Relaxed structures from a DFT study of interstitial Ag in Si (Fd-3m)

They can include metastable forms, forms that only their symmetry keeps from distorting, and reference structures, such as a clean host or a free molecule. Many lattices were held, and may come from another functional. Learned potentials proposed many of the starting structures, and made any amorphous part.

A supercell with the defect (1 Ag and 216 Si atoms, charge +1), relaxed in r2SCAN:
217
Lattice="16.3327 0 0 0 0 16.3327 0 -16.3327 0" pbc="T T T"
Si 6.125 -15.652 0.682
Si 0.682 -15.649 0.685
Si 11.566 -15.65 0.683
Si 3.404 -12.934 0.683
Si 8.845 -12.932 0.683
Si 14.288 -12.935 0.686
Si 0.673 -10.23 0.702
Si 6.127 -10.211 0.683
Si 11.563 -10.214 0.687
Si 3.423 -7.48 0.702
Si 8.842 -7.489 0.686
Si 14.275 -7.501 0.699
Si 0.694 -4.75 0.698
Si 6.128 -4.762 0.686
Si 11.547 -4.771 0.703
Si 3.407 -2.037 0.685
Si 8.843 -2.04 0.683
Si 14.297 -2.021 0.702
Si 4.765 -14.292 2.043
Si 10.206 -14.29 2.043
Si 15.652 -14.291 2.045
Si 7.487 -11.571 2.043
Si 12.929 -11.571 2.044
Si 10.205 -8.848 2.044
Si 7.485 -6.125 2.045
Si 4.766 -3.402 2.043
Si 2.042 -0.678 2.043
Si 7.485 -0.679 2.043
Si 2.047 -11.58 2.053
Si 4.775 -8.851 2.053
Si 15.652 -8.851 2.052
Si 2.046 -6.125 2.051
Si 12.925 -6.124 2.052
Si 10.197 -3.398 2.053
Si 15.651 -3.398 2.051
Si 12.925 -0.669 2.053
Si 3.404 -15.652 3.403
Si 8.846 -15.652 3.404
Si 14.29 -15.648 3.408
Si 0.68 -12.935 3.408
Si 6.125 -12.931 3.404
Si 11.567 -12.931 3.404
Si 3.404 -10.21 3.406
Si 8.845 -10.21 3.404
Si 14.288 -10.213 3.407
Si 0.681 -7.487 3.407
Si 6.129 -7.487 3.408
Si 11.563 -7.489 3.408
Si 3.407 -4.762 3.407
Si 8.842 -4.765 3.408
Si 14.29 -4.763 3.407
Si 0.682 -2.037 3.407
Si 6.125 -2.041 3.403
Si 11.566 -2.04 3.407
Si 2.044 -14.29 4.763
Si 7.486 -14.291 4.764
Si 12.928 -14.291 4.764
Si 4.765 -11.57 4.765
Si 10.206 -11.571 4.763
Si 15.652 -11.572 4.764
Si 2.044 -8.849 4.764
Si 7.486 -8.849 4.764
Si 12.928 -8.849 4.764
Si 4.767 -6.125 4.763
Si 10.204 -6.125 4.764
Si 15.652 -6.125 4.764
Si 2.044 -3.4 4.763
Si 7.486 -3.4 4.763
Si 12.928 -3.401 4.764
Si 4.766 -0.678 4.762
Si 10.207 -0.679 4.765
Si 15.652 -0.677 4.763
Si 6.125 -15.652 6.124
Si 11.567 -15.652 6.125
Si 0.68 -15.647 6.119
Si 3.404 -12.931 6.124
Si 8.846 -12.931 6.125
Si 14.29 -12.936 6.12
Si 0.682 -10.213 6.121
Si 6.125 -10.21 6.125
Si 11.566 -10.211 6.122
Si 3.407 -7.488 6.121
Si 8.842 -7.487 6.121
Si 14.29 -7.487 6.121
Si 0.682 -4.763 6.121
Si 6.13 -4.764 6.119
Si 11.564 -4.762 6.122
Si 3.405 -2.039 6.121
Si 8.846 -2.041 6.124
Si 14.289 -2.037 6.121
Si 4.766 -14.289 7.484
Si 10.207 -14.292 7.484
Si 15.652 -14.291 7.482
Si 2.043 -11.571 7.484
Si 7.485 -11.57 7.484
Si 12.925 -11.58 7.474
Si 10.197 -8.851 7.475
Si 15.652 -8.851 7.476
Si 4.766 -8.847 7.484
Si 2.046 -6.124 7.475
Si 7.486 -6.125 7.482
Si 12.926 -6.126 7.476
Si 4.777 -3.397 7.473
Si 10.206 -3.402 7.484
Si 15.653 -3.398 7.475
Si 2.048 -0.668 7.473
Si 7.488 -0.678 7.484
Si 12.93 -0.679 7.484
Si 8.846 -15.652 8.846
Si 3.405 -15.649 8.845
Si 14.289 -15.649 8.843
Si 0.682 -12.934 8.843
Si 6.125 -12.931 8.846
Si 11.567 -12.934 8.845
Si 3.407 -10.213 8.843
Si 8.843 -10.21 8.845
Si 14.297 -10.23 8.826
Si 0.694 -7.5 8.83
Si 6.129 -7.488 8.843
Si 11.548 -7.48 8.827
Si 3.426 -4.77 8.824
Si 8.843 -4.762 8.843
Si 14.277 -4.75 8.83
Si 0.674 -2.019 8.824
Si 6.129 -2.039 8.845
Si 11.564 -2.037 8.843
Si 12.866 -8.912 10.145
Si 15.654 -6.123 10.149
Si 2.111 -3.334 10.139
Si 2.044 -14.29 10.205
Si 7.487 -14.29 10.205
Si 12.928 -14.292 10.206
Si 4.766 -11.571 10.207
Si 10.197 -11.58 10.203
Si 15.652 -11.579 10.204
Si 2.047 -8.852 10.202
Si 7.486 -8.849 10.206
Si 4.774 -6.124 10.203
Si 10.198 -6.126 10.204
Si 7.487 -3.401 10.206
Si 12.925 -3.397 10.203
Si 4.777 -0.668 10.202
Si 10.206 -0.678 10.207
Si 15.654 -0.67 10.203
Si 14.21 -7.567 11.492
Si 0.765 -4.679 11.484
Si 0.682 -15.648 11.568
Si 6.13 -15.647 11.569
Si 11.564 -15.649 11.568
Si 3.407 -12.934 11.567
Si 8.842 -12.935 11.57
Si 14.29 -12.935 11.568
Si 0.694 -10.225 11.556
Si 6.128 -10.213 11.567
Si 11.547 -10.23 11.577
Si 3.42 -7.5 11.555
Si 8.842 -7.487 11.569
Si 6.129 -4.763 11.568
Si 11.552 -4.75 11.556
Si 3.426 -2.019 11.575
Si 8.843 -2.037 11.568
Si 14.277 -2.025 11.555
Si 4.767 -14.291 12.93
Si 10.205 -14.291 12.93
Si 15.652 -14.291 12.93
Si 2.046 -11.579 12.93
Si 7.485 -11.572 12.93
Si 12.925 -11.58 12.93
Si 4.774 -8.851 12.93
Si 10.197 -8.852 12.93
Si 15.651 -8.906 12.932
Si 2.1 -6.123 12.928
Si 7.486 -6.125 12.93
Si 12.871 -6.126 12.931
Ag 15.659 -6.119 12.924
Si 4.774 -3.398 12.929
Si 10.198 -3.398 12.931
Si 15.654 -3.344 12.928
Si 2.046 -0.67 12.929
Si 7.486 -0.677 12.93
Si 12.926 -0.671 12.931
Si 3.407 -15.648 14.293
Si 8.842 -15.648 14.292
Si 14.29 -15.648 14.293
Si 0.681 -12.935 14.292
Si 6.129 -12.936 14.292
Si 11.563 -12.935 14.294
Si 3.424 -10.23 14.285
Si 8.842 -10.213 14.294
Si 14.275 -10.227 14.307
Si 6.128 -7.487 14.292
Si 11.55 -7.501 14.307
Si 8.842 -4.763 14.293
Si 3.42 -4.749 14.305
Si 0.694 -2.025 14.305
Si 6.129 -2.037 14.294
Si 11.548 -2.021 14.286
Si 0.758 -7.567 14.373
Si 14.21 -4.686 14.372
Si 2.044 -14.291 15.654
Si 7.486 -14.291 15.654
Si 12.928 -14.291 15.654
Si 4.775 -11.58 15.657
Si 10.205 -11.571 15.653
Si 15.652 -11.58 15.657
Si 2.105 -8.912 15.716
Si 12.923 -8.853 15.659
Si 7.486 -8.849 15.654
Si 4.773 -6.125 15.656
Si 10.197 -6.124 15.657
Si 15.651 -6.126 15.711
Si 2.047 -3.397 15.657
Si 7.485 -3.401 15.654
Si 12.866 -3.339 15.717
Si 4.766 -0.678 15.653
Si 10.197 -0.669 15.657
Si 15.652 -0.67 15.656

The perfect crystal (Si), relaxed in r2SCAN with the lattice held:
{"group": "Fd-3m", "origin": 2, "cell": {"a": 5.444}, "sites": [["Si", "8a", 0.125, 0.125, 0.125]]}
